Relaxed structures: Im-3m Nb(110) on Pnma SrZrO3(010)

9 cells of Nb(110) on 2 of SrZrO3(010), with [1-1-1] along [101]; the film is strained by +1.7% and −4.1% in the plane and +2.1% along its normal. The learned potential PET-MAD placed the film on the substrate, for up to three pairs of terminations. DFT then relaxed up to 6 Å on each side of the interface, with the rest of the substrate held and the rest of the film rigid, and the same atoms of each slab alone.

The interface (Nb45O60Sr20Zr20), relaxed in r2SCAN+rVV10:
145
Lattice="5.782 5.8258 0 -5.782 5.8258 0 0 0 44.8" pbc="T T F"
O -2.51 2.736 7.197
O -0.38 5.648 7.196
O 5.402 5.648 7.196
O -2.51 8.562 7.197
Sr -0.111 3.154 7.345
Sr -2.775 6.064 7.341
Sr 3.007 6.064 7.341
Sr -0.111 8.98 7.345
O 1.163 1.737 8.943
O -4.052 4.651 8.942
O 1.73 4.651 8.942
O 1.163 7.563 8.943
Zr 0.014 0.02 9.197
Zr -2.903 2.931 9.197
Zr 2.879 2.931 9.197
Zr 0.014 5.846 9.197
O -1.166 4.085 9.499
O -1.724 6.997 9.498
O 4.058 6.997 9.498
O -1.166 9.91 9.499
Sr -0.021 2.729 11.308
O 2.478 3.032 11.293
Sr -2.868 5.641 11.307
Sr 2.914 5.641 11.307
O -5.368 5.944 11.293
O 0.414 5.944 11.293
Sr -0.021 8.555 11.308
O 2.478 8.858 11.293
O -1.227 4.151 13.019
O -1.664 7.064 13.019
O 4.118 7.064 13.019
O -1.227 9.977 13.019
Zr 0 0 13.332
Zr -2.891 2.913 13.332
Zr 2.891 2.913 13.332
Zr 0 5.826 13.332
O 1.227 1.675 13.644
O -4.118 4.588 13.644
O 1.664 4.588 13.644
O 1.227 7.5 13.644
O -2.47 2.806 15.382
Sr 0.036 3.091 15.382
O -0.421 5.719 15.382
O 5.361 5.718 15.382
Sr -2.927 6.004 15.382
Sr 2.855 6.004 15.382
O -2.47 8.631 15.382
Sr 0.036 8.917 15.382
O 1.227 1.675 17.12
O -4.118 4.588 17.12
O 1.664 4.588 17.12
O 1.227 7.5 17.12
Zr 0 0 17.433
Zr -2.891 2.913 17.433
Zr 2.891 2.913 17.433
Zr 0 5.826 17.433
O -1.227 4.151 17.746
O -1.664 7.064 17.746
O 4.118 7.064 17.746
O -1.227 9.977 17.746
Sr -0.036 2.735 19.484
O 2.47 3.02 19.484
Sr -2.855 5.648 19.484
Sr 2.927 5.648 19.484
O -5.361 5.933 19.484
O 0.42 5.933 19.484
Sr -0.036 8.561 19.484
O 2.47 8.846 19.484
O -1.234 4.159 21.156
O -1.635 7.09 21.163
O -1.239 9.993 21.242
O 4.13 7.072 21.298
Zr -2.901 2.929 21.508
Zr -0.009 5.823 21.525
Zr -2.892 8.72 21.531
Zr -5.764 5.821 21.556
O 1.238 1.661 21.836
O -4.115 4.594 21.821
O 1.656 4.574 21.833
O 1.239 7.498 21.831
Sr 0.02 3.103 23.529
O -0.526 5.686 23.55
Sr 2.946 5.996 23.518
Sr -0.032 8.911 23.535
O -2.47 2.997 23.558
O -2.407 8.538 23.574
O 5.444 5.623 23.66
Sr -2.976 5.963 23.66
O 1.646 4.499 24.962
O 1.296 7.465 24.987
O 1.245 1.597 25.126
Zr 0.166 5.831 25.497
Zr 2.858 8.736 25.537
Zr 2.767 2.892 25.568
Zr -0.039 0.118 25.795
O -4.005 4.658 25.796
O -1.027 3.939 25.872
O -1.595 6.961 25.919
O 3.936 6.998 25.887
O -1.31 9.966 26.023
Nb -0.767 3.666 27.88
Nb 4.123 4.174 28.044
Nb -3.407 4.878 27.989
Nb -1.479 6.863 27.966
Nb 3.41 7.17 28.055
Nb 1.248 5.411 28.426
Nb 0.781 8.526 28.401
Nb 1.917 2.412 28.469
Nb 0.072 0.361 28.698
Nb -2.851 3.201 30.483
Nb -1.027 5.145 30.491
Nb 3.522 5.764 30.638
Nb -3.461 6.455 30.634
Nb 0.986 7.062 30.607
Nb -1.558 8.383 30.604
Nb -0.352 1.99 30.707
Nb 1.583 3.862 30.684
Nb 0.38 10.269 30.704
Nb 0.013 0.286 33.006
Nb 1.94 2.228 33.006
Nb -0.63 3.522 33.006
Nb 3.867 4.17 33.006
Nb -3.199 4.817 33.006
Nb 1.298 5.464 33.006
Nb -1.272 6.759 33.006
Nb 3.225 7.406 33.006
Nb 0.655 8.701 33.006
Nb -0.307 1.903 35.391
Nb -2.876 3.198 35.391
Nb 1.621 3.845 35.391
Nb -0.949 5.14 35.391
Nb 3.548 5.787 35.391
Nb -3.519 6.434 35.391
Nb 0.978 7.082 35.391
Nb -1.592 8.376 35.391
Nb 0.336 10.318 35.391
Nb 0.013 0.281 37.657
Nb 1.94 2.223 37.657
Nb -0.63 3.518 37.657
Nb 3.868 4.165 37.657
Nb -3.199 4.813 37.657
Nb 1.298 5.46 37.657
Nb -1.272 6.755 37.657
Nb 3.225 7.402 37.657
Nb 0.655 8.697 37.657

The strained slab of Im-3m Nb(110) alone (Nb45), relaxed in r2SCAN+rVV10:
45
Lattice="5.782 5.8258 0 -5.782 5.8258 0 0 0 22.4" pbc="T T F"
Nb -0.002 0.276 6.541
Nb 1.925 2.218 6.541
Nb -0.644 3.513 6.541
Nb 3.853 4.16 6.541
Nb -3.214 4.808 6.541
Nb 1.283 5.455 6.541
Nb -1.287 6.75 6.541
Nb 3.21 7.397 6.541
Nb 0.641 8.691 6.541
Nb -0.323 1.895 8.822
Nb -2.893 3.19 8.822
Nb 1.604 3.837 8.822
Nb -0.966 5.132 8.822
Nb 3.531 5.779 8.822
Nb -3.536 6.427 8.822
Nb 0.961 7.074 8.822
Nb -1.608 8.368 8.822
Nb 0.319 10.31 8.822
Nb -0.002 0.278 11.198
Nb 1.925 2.22 11.198
Nb -0.645 3.514 11.198
Nb 3.852 4.161 11.198
Nb -3.214 4.809 11.198
Nb 1.283 5.456 11.198
Nb -1.287 6.751 11.198
Nb 3.21 7.398 11.198
Nb 0.64 8.693 11.198
Nb -0.322 1.895 13.583
Nb -2.891 3.19 13.583
Nb 1.606 3.837 13.583
Nb -0.964 5.132 13.583
Nb 3.533 5.779 13.583
Nb -3.534 6.426 13.583
Nb 0.963 7.074 13.583
Nb -1.607 8.368 13.583
Nb 0.321 10.31 13.583
Nb -0.002 0.273 15.849
Nb 1.925 2.215 15.849
Nb -0.645 3.51 15.849
Nb 3.853 4.157 15.849
Nb -3.214 4.804 15.849
Nb 1.283 5.452 15.849
Nb -1.287 6.746 15.849
Nb 3.21 7.394 15.849
Nb 0.64 8.688 15.849

The interface (Nb45O60Sr20Zr20), relaxed in r2SCAN+rVV10:
145
Lattice="5.782 5.8258 0 -5.782 5.8258 0 0 0 44.8" pbc="T T F"
O -1.298 4.22 7.119
O -1.593 7.132 7.125
O 4.189 7.132 7.125
O -1.298 10.046 7.119
Zr -2.825 2.938 7.397
Zr -0.068 5.849 7.397
Zr 5.714 5.849 7.397
Zr -2.825 8.763 7.397
O 1.35 1.535 7.62
O -4.24 4.449 7.622
O 1.542 4.449 7.622
O 1.35 7.361 7.62
Sr 0.061 3.045 9.239
Sr -2.953 5.96 9.24
Sr 2.829 5.96 9.24
Sr 0.061 8.871 9.239
O -2.48 2.832 9.351
O -0.409 5.742 9.35
O 5.373 5.742 9.35
O -2.48 8.658 9.351
O 1.225 1.672 11.077
O -4.116 4.585 11.078
O 1.665 4.585 11.078
O 1.225 7.498 11.077
Zr 0.005 5.813 11.409
Zr -2.898 8.727 11.409
Zr 2.884 8.727 11.409
Zr 0.005 11.639 11.409
O -1.227 4.151 11.708
O -1.664 7.064 11.708
O 4.118 7.064 11.708
O -1.227 9.977 11.708
Sr -0.036 2.735 13.446
O 2.47 3.02 13.446
Sr -2.855 5.648 13.446
Sr 2.927 5.648 13.446
O -5.361 5.933 13.446
O 0.42 5.933 13.446
Sr -0.036 8.561 13.446
O 2.47 8.846 13.446
O -1.227 4.151 15.183
O -1.664 7.064 15.183
O 4.118 7.064 15.183
O -1.227 9.977 15.183
Zr 0 0 15.496
Zr -2.891 2.913 15.496
Zr 2.891 2.913 15.496
Zr 0 5.826 15.496
O 1.227 1.675 15.809
O -4.118 4.588 15.809
O 1.664 4.588 15.809
O 1.227 7.5 15.809
O -2.47 2.806 17.547
Sr 0.036 3.091 17.547
O -0.421 5.719 17.547
O 5.361 5.718 17.547
Sr -2.927 6.004 17.547
Sr 2.855 6.004 17.547
O -2.47 8.631 17.547
Sr 0.036 8.917 17.547
O 1.227 1.675 19.285
O -4.118 4.588 19.285
O 1.664 4.588 19.285
O 1.227 7.5 19.285
Zr 0 0 19.598
Zr -2.891 2.913 19.598
Zr 2.891 2.913 19.598
Zr 0 5.826 19.598
O -1.227 4.151 19.911
O -1.664 7.064 19.911
O 4.118 7.064 19.911
O -1.227 9.977 19.911
Sr 0.005 2.774 21.61
Sr -2.862 5.662 21.626
O -5.401 6.032 21.635
Sr -0.037 8.544 21.628
O 2.508 8.688 21.634
O 2.485 3.016 21.654
Sr 2.904 5.701 21.651
O 0.397 5.896 21.65
O -1.267 4.156 23.311
O -1.317 10.082 23.307
O -1.583 7.13 23.398
O -4.164 4.522 23.643
Zr -0.023 5.772 23.741
O 4.227 7.144 23.696
Zr -2.881 8.746 23.738
Zr 2.884 8.736 23.693
Zr 0.026 11.62 23.683
O 1.312 1.608 24.021
O 1.561 4.469 24.038
O 1.38 7.311 23.954
Sr 0.111 8.727 25.445
Sr -0.152 3.025 25.54
Sr -3.031 5.933 25.458
Sr 3.036 5.76 25.575
O -2.814 3.325 25.763
O -0.589 5.641 25.756
O -2.315 8.855 25.765
O -0.071 11.219 25.766
Nb -2.966 3.538 27.865
Nb -0.895 5.626 27.905
Nb -1.988 8.894 27.909
Nb 0.075 11.009 27.88
Nb -3.613 6.801 28.529
Nb 0.72 7.735 28.511
Nb -0.452 2.353 28.613
Nb 1.446 4.347 28.586
Nb 3.336 6.353 28.624
Nb -3.339 5.278 30.619
Nb -1.443 7.265 30.582
Nb 0.447 9.254 30.616
Nb -0.115 0.759 30.721
Nb 1.816 2.706 30.75
Nb -0.837 4.029 30.695
Nb 3.728 4.677 30.7
Nb 1.073 5.999 30.746
Nb 3.003 7.951 30.718
Nb -0.482 2.411 33.076
Nb -3.052 3.706 33.076
Nb 1.445 4.353 33.076
Nb -1.125 5.647 33.076
Nb 3.372 6.295 33.076
Nb -3.695 6.942 33.076
Nb 0.802 7.589 33.076
Nb -1.767 8.884 33.076
Nb 0.16 10.826 33.076
Nb -0.16 0.792 35.462
Nb 1.768 2.734 35.462
Nb -0.802 4.028 35.462
Nb 3.695 4.676 35.462
Nb -3.372 5.323 35.462
Nb 1.125 5.97 35.462
Nb -1.444 7.265 35.462
Nb 3.053 7.912 35.462
Nb 0.483 9.207 35.462
Nb -0.482 2.407 37.728
Nb -3.052 3.701 37.728
Nb 1.445 4.348 37.728
Nb -1.125 5.643 37.728
Nb 3.372 6.29 37.728
Nb -3.695 6.938 37.728
Nb 0.802 7.585 37.728
Nb -1.767 8.88 37.728
Nb 0.16 10.822 37.728
